Relaxed structures: amorphous Sn33Zn29Ga23Hf15 oxide

A learned potential made each cell by melting and quenching, and DFT then relaxed it at 0 K.

A cell of the glass, with its volume free (Ga8Hf6O61Sn13Zn11), relaxed in r2SCAN+rVV10:
99
Lattice="10.7447 0 0 0 10.7447 0 0 0 10.7447" pbc="T T T"
O 10.624 4.119 0.11
O 1.393 6.575 0.177
O 4.26 6.727 0.202
O 0.106 1.043 0.309
O 7.728 4.935 0.47
O 0.636 9.056 0.554
O 8.269 0.015 0.668
O 9.601 6.621 0.813
Zn 4.55 3.511 0.913
O 5.396 9.711 0.854
O 5.722 2.012 1.053
O 2.708 4.299 1.202
Ga 10.073 10.359 1.207
O 2.627 0.297 1.371
Sn 9.353 4.758 1.651
Sn 7.309 9.188 1.743
Sn 7.538 1.74 1.797
Ga 3.664 6.164 1.886
Hf 0.427 7.4 1.865
Zn 3.763 9.496 1.867
O 5.2 5.039 1.983
O 9.251 2.788 2.117
O 2.668 7.762 2.241
O 9.445 8.816 2.245
O 0.368 5.35 2.56
O 6.312 7.788 2.687
Ga 1.765 4.168 2.906
O 7.114 0.094 3.001
O 10.327 0.327 3.013
Zn 1.663 0.795 2.994
O 8.354 5.542 3.27
Sn 6.452 4.834 3.422
O 1.193 2.59 3.531
O 7.033 2.895 3.501
O 3.086 5.247 3.583
O 4.353 9.595 3.736
Zn 10.021 2.202 3.808
O 0.547 7.766 3.937
Zn 2.541 8.564 4.141
Sn 10.172 9.456 4.249
Ga 5.454 8.034 4.288
Zn 5.7 0.049 4.387
O 1.54 10.268 4.528
O 6.302 6.35 4.822
O 8.513 8.511 4.767
O 5.371 3.959 4.977
O 3.832 7.278 4.978
Hf 8.302 6.589 5.142
O 8.899 1.852 5.322
Sn 3.942 5.232 5.473
Sn 7.093 2.806 5.685
Zn 1.17 6.623 5.706
O 8.205 4.54 5.83
O 5.883 1.19 5.851
O 5.717 8.904 5.957
O 2.053 4.861 6.073
O 10.11 6.339 6.206
O 10.408 9.632 6.313
O 1.973 8.272 6.421
Hf 1.614 10.37 6.64
O 1.304 1.572 6.662
Zn 10.067 1.725 6.774
O 3.62 10.361 6.948
Sn 3.921 8.212 7.041
O 3.811 2.89 7.105
O 7.95 7.225 7.143
Ga 9.46 4.871 7.17
O 4.47 6.147 7.171
Ga 9.452 8.441 7.386
Ga 6.773 8.675 7.462
Sn 4.792 1.241 7.619
Sn 1.947 3.359 7.563
O 10.658 3.574 7.625
O 6.736 2.983 7.67
O 8.191 9.602 8.081
O 9.608 1.151 8.502
O 5.32 8.371 8.52
O 8.732 4.823 8.83
O 2.94 7.57 8.79
O 1.36 10.004 8.787
O 6.138 0.508 8.863
O 2.453 4.859 8.915
O 10.138 7.548 8.887
Zn 8.001 0.404 9.24
Hf 4.359 5.802 9.17
O 6.443 5.912 9.245
O 1.439 2.478 9.428
O 3.697 0.975 9.457
Hf 6.925 3.872 9.454
Sn 1.216 8.083 9.563
Sn 10.104 2.538 9.779
O 4.916 3.93 9.797
Hf 8.329 6.559 9.963
Sn 1.919 0.653 10.229
O 8.116 2.424 10.394
Zn 5.449 8.166 10.425
Ga 1.575 4.755 10.515
Zn 5.217 0.583 10.578
O 7.408 8.143 10.735

A cell of the glass, with its volume free (Ga10Hf6O62Sn12Zn11), relaxed in r2SCAN+rVV10:
101
Lattice="10.7136 0 0 0 10.7136 0 0 0 10.7136" pbc="T T T"
O 6.814 3.565 0.002
Sn 1.139 2.347 0.235
O 1.221 8.938 0.216
Zn 8.694 1.881 0.321
Hf 4.806 3.518 0.472
O 3.177 2.26 0.825
Ga 3.179 0.355 0.863
Sn 7.726 5.163 0.853
O 8.886 6.886 0.871
O 6.579 8.493 0.939
O 9.135 3.626 1.144
O 1.486 5.975 1.066
O 5.665 5.354 1.271
Ga 2.076 7.683 1.291
O 9.349 9.496 1.401
O 1.477 0.556 1.599
O 4.482 10.005 1.564
Ga 7.553 9.869 1.712
O 7.736 0.983 1.757
O 0.768 2.966 2.167
Ga 9.768 7.849 2.219
O 5.417 2.454 2.301
Ga 4.565 6.111 2.49
O 3.511 7.635 2.497
Zn 1.436 4.846 2.578
O 3.436 4.618 2.658
O 0.803 7.984 2.727
O 8.019 5.213 2.861
Sn 9.395 3.666 3.114
O 6.497 9.908 3.262
Sn 4.662 9.04 3.408
Hf 1.206 1.157 3.498
Sn 6.767 1.239 3.497
Sn 4.228 3.106 3.752
O 2.761 10.255 3.802
O 10.612 5.121 3.859
O 5.499 7.019 3.85
O 8.912 7.94 3.896
Zn 7.365 6.648 3.954
O 10.314 2.158 4.237
O 7.802 2.843 4.206
Ga 1.544 8.81 4.217
O 2.482 2.435 4.474
O 0.285 10.188 4.518
O 8.249 0.348 4.726
O 5.165 1.501 4.764
O 5.284 4.281 4.907
O 2.33 7.401 5.033
O 4.742 9.265 5.338
Sn 9.265 9.416 5.352
Zn 3.788 0.206 5.493
Zn 4.878 6.065 5.545
Hf 9.885 5.927 5.591
O 7.906 6.114 5.724
Sn 8.947 1.987 5.785
Zn 5.799 2.894 6.206
O 10.501 7.858 6.176
O 9.278 3.924 6.3
Zn 2.319 3.489 6.351
O 0.801 5.241 6.675
O 3.354 5.328 6.663
O 7.938 8.951 6.749
O 2.558 0.438 6.916
O 9.703 0.415 6.928
Sn 2.097 6.88 6.908
O 7.284 1.73 7.013
O 0.707 2.623 7.133
O 4.001 2.767 7.195
O 5.612 6.855 7.163
Zn 4.991 8.685 7.189
O 5.366 10.681 7.624
O 6.339 4.244 7.743
Sn 7.316 6.011 7.661
O 3.143 8.408 7.696
Sn 0.791 0.737 7.817
O 9.359 6.028 7.895
Sn 10.386 4.144 8.09
Zn 4.385 4.582 8.137
Hf 7.308 10.269 8.111
Zn 10.203 7.897 8.227
Hf 3.884 1.099 8.408
O 0.664 9.649 8.642
O 1.276 6.962 8.792
Hf 7.067 2.658 8.897
O 8.906 3.297 9.062
O 6.266 8.859 9.198
O 2.011 1.464 9.299
Ga 2.288 8.681 9.34
O 8.98 8.976 9.408
O 7.644 0.838 9.601
O 5.113 2.197 9.601
O 7.267 6.184 9.71
O 0.821 3.986 9.76
O 3.763 4.655 9.921
O 3.656 10.279 9.892
Zn 2.043 5.539 10.018
Ga 7.727 7.889 10.282
O 10.341 1.052 10.367
O 3.508 7.729 10.538
Ga 10.375 9.875 10.493
Ga 4.941 8.933 10.635

A cell of the glass, with its volume free (Ga8Hf6O61Sn13Zn11), relaxed in r2SCAN+rVV10:
99
Lattice="10.7712 0 0 0 10.7712 0 0 0 10.7712" pbc="T T T"
O 7.898 7.288 0.074
O 5.549 9.174 0.226
O 0.352 1.538 0.535
Hf 5.135 2.487 0.477
O 9.246 3.776 0.527
O 3.412 5.831 0.54
O 0.135 6.666 0.508
Sn 4.365 7.567 0.701
O 2.723 8.706 0.756
Sn 7.039 10.391 1.057
O 2.996 1.12 1.154
O 8.816 0.56 1.26
Hf 0.81 8.299 1.451
Ga 9.325 2.373 1.658
O 5.856 0.933 1.891
Zn 7.469 7.039 1.903
Ga 2.549 5.266 2.075
Sn 1.35 1.211 2.29
O 1.988 3.497 2.346
O 4.975 3.234 2.441
O 5.376 7.248 2.375
O 7.498 9.018 2.451
O 0.963 10.01 2.616
O 1.538 6.715 2.704
O 7.975 2.941 2.918
O 10.443 1.944 3.095
O 9.992 7.866 3.057
O 7.48 5.802 3.325
Sn 6.288 2.043 3.582
Zn 5.548 5.477 3.551
O 3.624 5.157 3.686
Sn 3.357 3.105 3.822
Ga 8.684 8.948 3.876
Zn 5.512 8.33 4.02
O 2.294 1.292 4.069
Sn 0.232 6.631 4.268
O 7.312 0.53 4.429
Zn 9.246 1.13 4.361
Sn 8.241 4.334 4.469
Zn 0.855 10.087 4.553
O 4.665 1.778 4.683
O 10.128 4.965 4.835
O 6.311 3.752 4.881
O 9.765 10.066 4.868
O 5.056 6.776 5.142
O 4.958 9.842 5.112
Ga 3.568 0.326 5.176
O 7.394 8.51 5.184
O 8.837 2.642 5.504
O 2.8 3.811 5.639
O 1.726 6.575 5.57
O 2.25 9.837 5.773
O 10.132 7.387 6.011
Hf 3.565 5.764 6.097
Sn 6.702 10.247 6.09
O 7.862 5.405 6.304
Zn 6.561 6.878 6.426
O 0.503 1.291 6.547
O 3.225 1.294 6.833
Zn 6.266 3.775 6.887
Zn 9.473 9.142 6.939
O 8.415 0.065 7.103
Hf 9.715 5.555 7.099
Sn 9.538 2.007 7.242
Ga 1.256 7.603 7.177
Hf 1.864 3.097 7.274
O 10.696 3.769 7.376
O 5.214 5.501 7.396
O 3.062 7.265 7.454
O 6.086 8.612 7.534
Sn 1.724 -0.001 7.589
O 6.015 0.631 7.602
O 0.493 9.225 7.772
O 7.801 2.881 8.032
O 2.676 4.717 8.045
Zn 4.215 8.598 7.988
O 4.926 3.157 8.207
Ga 4.458 1.374 8.272
O 0.255 6.534 8.337
O 8.582 7.934 8.34
O 3.211 10.027 8.723
Ga 7.466 0.921 8.844
O 1.784 1.729 8.796
O 8.808 5.35 8.974
O 9.439 1.218 9.132
Hf 4.348 4.926 9.259
Sn 6.831 8.256 9.411
O 5.106 7.031 9.63
Sn 9.717 7.094 9.831
Sn 7.892 3.808 9.904
O 7.638 10.09 9.892
O 4.723 0.933 10.031
O 7.03 1.975 10.405
O 3.547 3.454 10.468
O 6.019 4.354 10.466
Ga 9.992 0.198 10.573
Zn 2.012 2.352 10.581
O 10.48 9.204 10.724
Zn 3.456 10.394 10.715

A cell of the glass, with its volume free (Ga10Hf5O63Sn13Zn12), relaxed in r2SCAN+rVV10:
103
Lattice="10.897 0 0 0 10.897 0 0 0 10.897" pbc="T T T"
O 0.476 4.723 0.112
Zn 9.354 8.594 0.212
O 5.239 9.333 0.153
O 4.951 6.197 0.297
Sn 2.022 6.102 0.385
Hf 6.451 0.207 0.488
Zn 6.981 5.963 0.551
O 8.911 6.71 0.646
O 1.93 2.59 0.664
Sn 8.771 2.822 0.654
Ga 0.86 1.048 0.77
O 2.738 7.902 0.897
O 5.095 1.623 1.03
O 0.028 9.192 1.275
O 7.286 4.163 1.403
Sn 4.709 7.815 1.488
Ga 3.449 2.283 1.607
O 7.606 1.566 1.839
O 6.711 7.668 1.877
Zn 0.811 3.904 1.978
Ga 6.079 2.902 2.086
O 10.053 2.885 2.115
O 4.429 3.824 2.1
O 2.118 5.472 2.209
O 0.582 0.647 2.537
Zn 8.947 6.078 2.532
O 6.268 10.355 2.501
O 3.945 9.08 2.949
O 3.321 1.116 3.038
O 10.515 5.159 3.179
Hf 7.517 8.902 3.229
Hf 10.865 9.685 3.193
O 4.362 6.584 3.26
O 8.905 10.472 3.323
Ga 4.627 10.761 3.306
O 2.025 3.248 3.508
Sn 3.441 4.736 3.604
O 9.324 7.976 3.598
Ga 7.796 1.17 3.725
O 5.924 1.857 3.731
O 1.064 7.929 3.755
Ga 1.569 1.456 4.013
Zn 9.995 3.423 4.022
O 7.708 5.887 4.014
Sn 3.021 7.774 4.199
Ga 0.56 6.21 4.324
O 1.52 10.394 4.469
O 8.234 2.871 4.646
Zn 6.88 4.396 4.903
O 2.331 5.896 4.92
O 4.863 4.015 4.98
O 6.9 8.486 5.082
O 0.087 2.142 5.18
O 4.582 10.846 5.171
Sn 4.654 2.011 5.333
O 7.588 0.472 5.496
Sn 8.583 7.031 5.45
O 10.224 5.949 5.69
O 2.652 1.667 5.795
O 3.378 8.488 5.994
Sn 2.704 10.401 6.138
Zn 8.687 1.891 6.381
O 7.396 5.823 6.644
Sn 7.299 9.793 6.646
O 8.995 8.654 6.681
Hf 0.801 1.968 7.109
O 0.975 10.701 7.119
O 5.269 1.865 7.183
O 1.018 7.449 7.26
Zn 0.294 5.72 7.419
Zn 6.031 6.885 7.511
Zn 10.861 9.016 7.499
O 7.627 3.124 7.554
Zn 2.84 7.25 7.553
O 0.454 3.87 7.791
O 4.34 6.088 7.823
O 5.979 8.773 7.848
O 9.909 1.406 7.852
O 3.649 10.754 7.864
O 7.597 0.173 8.152
Sn 8.182 4.826 8.331
Ga 3.974 1.626 8.602
Ga 6.582 1.923 8.591
O 2.259 2.164 8.592
O 9.582 6.198 8.558
Sn 4.595 9.561 9.132
O 2.955 8.441 9.202
O 5.108 3.127 9.337
O 6.714 5.756 9.323
Sn 9.21 0.299 9.418
O 10.432 9.529 9.428
Hf 4.743 5.069 9.492
O 5.345 0.524 9.574
Zn 1.403 3.573 9.624
O 2.789 5.025 9.832
O 8.964 4.194 10.101
O 7.617 1.69 10.194
Ga 10.048 5.821 10.332
O 0.596 7.194 10.352
Sn 1.403 9.038 10.521
O 10.214 1.464 10.72
O 2.057 10.836 10.808
O 8.151 10.069 10.856

A cell of the glass, with its volume free (Ga8Hf6O61Sn13Zn11), relaxed in r2SCAN+rVV10:
99
Lattice="10.7737 0 0 0 10.7737 0 0 0 10.7737" pbc="T T T"
O 0.89 3.241 0.12
Zn 2.705 3.833 0.144
O 0.203 6.415 0.192
Sn 9.102 6.993 0.271
O 7.272 10.751 0.299
O 10.134 0.691 0.531
O 8.639 5.002 0.608
Sn 4.718 6.737 0.568
Sn 5.176 10.019 0.574
Zn 6.616 1.785 0.775
O 2.852 5.868 0.896
O 1.481 8.757 1.198
Hf 1.156 10.75 1.299
Sn 8.824 10.06 1.434
O 3.274 10.509 1.363
O 4.041 3.282 1.452
O 5.857 5.695 1.791
O 8.215 8.003 1.817
O 4.767 8.391 1.809
Ga 3.856 1.483 1.882
Zn 0.528 3.148 2.019
Zn 8.467 3.845 2.111
O 5.51 0.461 2.203
O 1.839 1.64 2.442
O 6.728 2.879 2.392
Ga 3.048 8.908 2.499
Ga 2.211 5.907 2.633
O 9.691 2.539 2.837
O 10.407 10.207 2.769
Sn 5.2 4.162 2.881
O 7.88 0.187 2.997
O 0.854 4.787 3.14
O 8.494 5.212 3.548
O 2.362 7.497 3.472
O 10.263 7.307 3.596
O 3.626 5.129 3.687
Sn 8.205 7.217 3.68
O 4.171 1.876 3.807
O 2.195 10.068 3.76
Hf 6.262 1.286 3.919
Sn 9.476 0.9 4.048
Zn 0.826 8.631 4.206
O 6.793 8.289 4.389
Sn 2.318 1.191 4.479
Sn 10.413 5.558 4.627
O 6.03 3.732 4.725
O 7.937 1.851 4.987
Zn 8.024 3.78 4.987
O 0.365 1.178 5.126
Ga 2.812 4.906 5.286
O 5.795 10.671 5.261
O 2.14 3.161 5.442
O 9.024 10.143 5.462
O 8.816 6.72 5.617
O 9.8 4.019 5.686
O 1.33 5.882 5.777
Hf 7.157 9.381 6.012
O 0.676 8.565 6.189
Zn 0.205 2.738 6.343
O 2.955 0.879 6.374
Zn 5.837 3.906 6.666
O 3.883 4.567 6.768
Ga 10.227 9.78 6.843
Zn 4.795 0.291 6.95
O 6.384 7.738 7.184
Hf 2.98 2.675 7.301
O 5.054 2.237 7.399
O 3.363 7.103 7.409
Sn 8.253 6.722 7.509
Sn 1.192 7.08 7.482
O 7.344 4.78 7.555
O 8.726 8.84 7.646
O 6.488 10.358 7.741
O 0.424 0.111 7.917
O 1.124 2.642 8.045
O 10.172 6.267 8.028
O 3.759 9.893 8.221
Ga 3.602 5.438 8.466
Sn 4.767 8.13 8.469
Ga 1.969 10.121 8.692
O 8.892 0.834 8.848
O 1.838 5.761 8.983
O 1.185 8.454 8.995
O 9.644 3.473 9.193
O 3.536 3.62 9.169
Hf 7.839 10.032 9.15
Zn 5.122 2.417 9.314
Hf 10.643 1.614 9.449
O 5.077 6.114 9.412
Sn 7.935 4.397 9.517
O 7.881 6.497 9.501
Zn 0.25 4.799 9.653
O 6.031 8.795 9.968
O 1.627 0.509 10.13
O 6.65 3.135 10.173
O 3.536 8.021 10.249
O 9.179 8.951 10.467
O 4.811 1.096 10.63
Ga 1.699 7.493 10.556

A cell of the glass, with its volume free (Ga10Hf6O64Sn13Zn11), relaxed in r2SCAN+rVV10:
104
Lattice="10.9153 0 0 0 10.9153 0 0 0 10.9153" pbc="T T T"
O 2.613 9.386 0.14
Hf 5.224 4.099 0.169
O 0.903 0.967 0.638
Sn 7.616 1.915 0.653
Ga 6.418 6.762 0.685
Hf 10.772 2.789 0.845
O 10.896 9.224 0.775
O 5.015 5.744 1.357
O 5.181 8.339 1.39
Sn 9.586 7.695 1.549
Zn 5.359 10.506 1.518
O 9.374 1.571 1.6
O 3.391 0.687 1.665
Hf 1.747 10.182 1.742
O 6.962 3.55 1.797
O 2.177 5.663 1.817
O 7.919 6.422 1.81
Zn 9.544 10.637 1.818
O 4.128 3.427 1.855
O 6.811 0.688 2.038
O 9.986 4.359 2.022
O 1.193 3.047 2.344
O 8.438 9.135 2.437
Ga 3.772 5.113 2.65
O 10.673 6.8 2.865
Sn 2.995 2.256 3.011
Sn 8.189 4.678 2.951
O 2.552 8.676 2.967
O 0.111 10.38 3.012
Ga 4.427 8.196 3.148
Hf 0.71 5.032 3.221
O 5.113 9.968 3.403
Zn 6.594 1.916 3.632
O 4.266 6.445 3.797
O 2.275 0.528 3.944
O 2.691 4.102 4.031
Hf 7.221 9.619 3.963
O 4.633 1.781 4.234
O 8.167 3.078 4.198
Ga 0.52 0.165 4.622
O 7.615 0.537 4.598
O 7.484 5.758 4.619
O 6.022 7.999 4.708
Ga 1.916 8.157 4.657
O 10.514 4.403 4.783
O 1.511 6.374 4.868
Sn 4.022 10.877 4.926
Ga 5.607 6.092 5.054
O 3.521 8.89 5.438
O 10.898 1.561 5.546
O 0.777 9.43 5.545
O 5.259 4.345 5.637
O 8.388 9.301 5.592
Sn 9.444 2.841 5.798
Zn 3.353 4.243 5.85
O 5.742 10.423 5.92
O 9.953 6.755 6.097
Ga 0.41 5.535 6.204
Zn 10.06 8.669 6.356
Ga 7.631 10.844 6.45
Sn 8.266 5.887 6.572
O 4.438 6.676 6.608
O 3.072 0.253 6.696
Zn 6.243 3.157 6.744
Hf 5.431 8.589 6.698
O 7.99 3.951 6.891
O 8.515 1.411 7.1
O 2.743 2.948 7.139
O 6.93 7.263 7.146
O 10.603 4.012 7.236
Zn 1.939 9.737 7.289
O 1.909 5.298 7.472
Ga 3.757 1.552 7.768
O 5.569 1.726 7.781
O 1.294 7.895 7.798
Sn 3.006 6.952 7.916
O 6.891 9.717 7.987
O 9.595 8.891 8.242
O 4.057 8.78 8.254
Sn 1.245 3.463 8.358
O 8.751 6.181 8.544
Zn 9.204 1.583 8.909
O 0.199 1.84 8.902
Sn 7.874 8.053 8.884
O 0.949 10.095 8.932
Zn 6.376 0.409 9.114
O 2.926 1.465 9.416
Zn 8.457 4.772 9.719
Sn 0.078 8.446 9.662
Ga 1.314 0.668 9.807
O 3.395 6.894 9.893
O 3.532 4.301 10.048
O 8.051 0.595 10.084
O 6.236 7.856 10.059
O 0.891 3.986 10.304
Sn 4.338 8.699 10.334
O 9.007 3.131 10.432
O 6.695 5.227 10.364
O 5.139 10.534 10.443
O 0.536 6.716 10.497
O 5.811 2.236 10.599
O 9.011 7.943 10.576
Sn 2.123 5.563 10.771
Zn 4.102 1.284 10.892
